Relaxed point defects in Mg3Nb6O11 (P-3m1)

Each is one defect in a periodic cell, named by the atoms that it adds and removes. Nearby atoms may have rearranged, and its site needn't be the most stable one. Unless it was free, the lattice is the bulk crystal's, which may come from another functional.

One interstitial O atom (Mg9Nb18O34, charge -4), loosely relaxed in r2SCAN:
61
Lattice="6.0488 0 -7.4672 -3.0244 5.2385 -7.4672 3.0244 5.2385 7.4672" pbc="T T T"
O 4.481 2.741 -11.193
O 3.029 5.232 -11.197
Nb 1.428 4.319 -10.214
Nb 4.629 4.599 -9.992
Nb 3.244 6.942 -10.014
O 3.024 3.659 -8.889
O 1.662 6.016 -8.856
O 4.557 6.135 -8.576
Mg 2.999 5.185 -7.518
Mg -0.077 3.537 -6.874
Mg 2.93 8.667 -6.943
Mg 6.075 3.411 -6.844
O 4.521 9.584 -6.361
O 4.433 4.323 -6.288
O 1.593 4.369 -6.253
O 3.021 6.83 -6.284
O 2.997 1.713 -6.129
O -1.658 4.459 -6.081
O 0.056 6.999 -6.084
O 6.021 6.982 -6.073
O 6.055 1.58 -6.049
Nb 4.456 0.642 -4.941
Nb 3.04 3.568 -4.865
Nb 4.408 5.927 -4.905
Nb 1.699 5.997 -4.887
Nb 5.831 8.772 -4.924
Nb -1.426 6.156 -4.722
O 4.452 7.728 -3.816
O 4.597 2.5 -3.743
O 1.515 2.619 -3.735
O 0.16 5.25 -3.694
O 6.052 5.239 -3.735
O 1.515 7.858 -3.735
Nb -0.011 1.672 -2.604
Nb 1.718 4.402 -2.585
Nb 4.443 4.396 -2.622
Nb 7.695 4.55 -2.566
Nb 3.012 6.786 -2.616
Nb 1.33 9.719 -2.584
O 6.081 3.495 -1.398
O 2.97 8.716 -1.384
O 0.036 3.524 -1.339
O 4.473 6.053 -1.271
O 1.437 0.869 -1.217
O 3.085 3.56 -1.208
O 1.611 6.035 -1.23
O 7.669 6.154 -1.182
O 0.008 8.886 -1.186
Mg 3.106 1.702 -0.594
Mg 6.029 7.067 -0.624
Mg 0.1 7.05 -0.527
Mg 0.031 0.054 0.048
Mg 3.027 5.239 -0.002
O 4.442 4.442 1.227
O 2.969 6.918 1.204
O 1.581 4.425 1.268
Nb 3.041 3.69 2.613
Nb 1.61 6.083 2.619
Nb 4.336 6.075 2.582
O 5.895 5.229 3.69
O 1.599 2.748 3.812

One interstitial O atom (Mg9Nb18O34, charge +5, atomic moments summing to 0.9 μB), loosely relaxed in r2SCAN:
61
Lattice="6.0488 0 -7.4672 -3.0244 5.2385 -7.4672 3.0244 5.2385 7.4672" pbc="T T T"
O 4.511 2.673 -11.188
O 3.23 5.105 -11.001
Nb 1.474 4.395 -10.023
Nb 3.002 6.994 -10.041
Nb 4.787 4.193 -9.755
O 3.022 3.612 -8.825
O 1.594 6.043 -8.782
O 4.422 6.027 -8.849
Mg 2.99 5.243 -7.477
Mg 0.006 3.495 -6.887
Mg 2.981 8.717 -6.89
Mg 6.069 3.509 -6.673
O 6.076 1.613 -6.189
O -1.613 4.418 -6.182
O 1.607 4.404 -6.192
O 4.42 4.436 -6.22
O 2.988 6.864 -6.197
O 4.623 9.637 -6.226
O -0.093 6.948 -6.087
O 6.016 7.094 -6.108
O 3.122 1.695 -6.039
Nb -1.569 6.1 -4.965
Nb 5.996 8.791 -4.984
Nb 4.649 0.783 -4.892
Nb 3.023 3.606 -4.9
Nb 1.599 6.035 -4.889
Nb 4.409 6.049 -4.914
O 4.56 2.628 -3.767
O 6.037 5.254 -3.772
O 1.495 7.866 -3.751
O 1.538 2.614 -3.729
O -0.043 5.213 -3.707
O 4.529 7.861 -3.742
Nb 0.027 1.635 -2.589
Nb 1.652 4.418 -2.574
Nb 4.43 4.467 -2.586
Nb 7.639 4.473 -2.594
Nb 3.003 6.866 -2.598
Nb 1.375 9.677 -2.595
O 6.037 3.411 -1.424
O 3.061 8.783 -1.413
O 1.42 0.799 -1.297
O 3.067 3.615 -1.293
O 1.6 6.063 -1.297
O 4.437 6.088 -1.302
O 7.651 6.08 -1.298
O -0.037 8.856 -1.315
O 0.09 3.454 -1.162
Mg 2.998 1.765 -0.605
Mg -0.012 7.002 -0.638
Mg 6.043 6.979 -0.562
Mg 3.021 5.258 -0.011
O 4.432 4.43 1.269
O 1.618 4.471 1.297
O 3.036 6.894 1.271
Nb 4.429 6.061 2.546
Nb 3.021 3.638 2.576
Nb 1.615 6.094 2.57
O 1.502 2.643 3.706
O 6.041 5.234 3.714
Mg 3.011 5.245 7.421
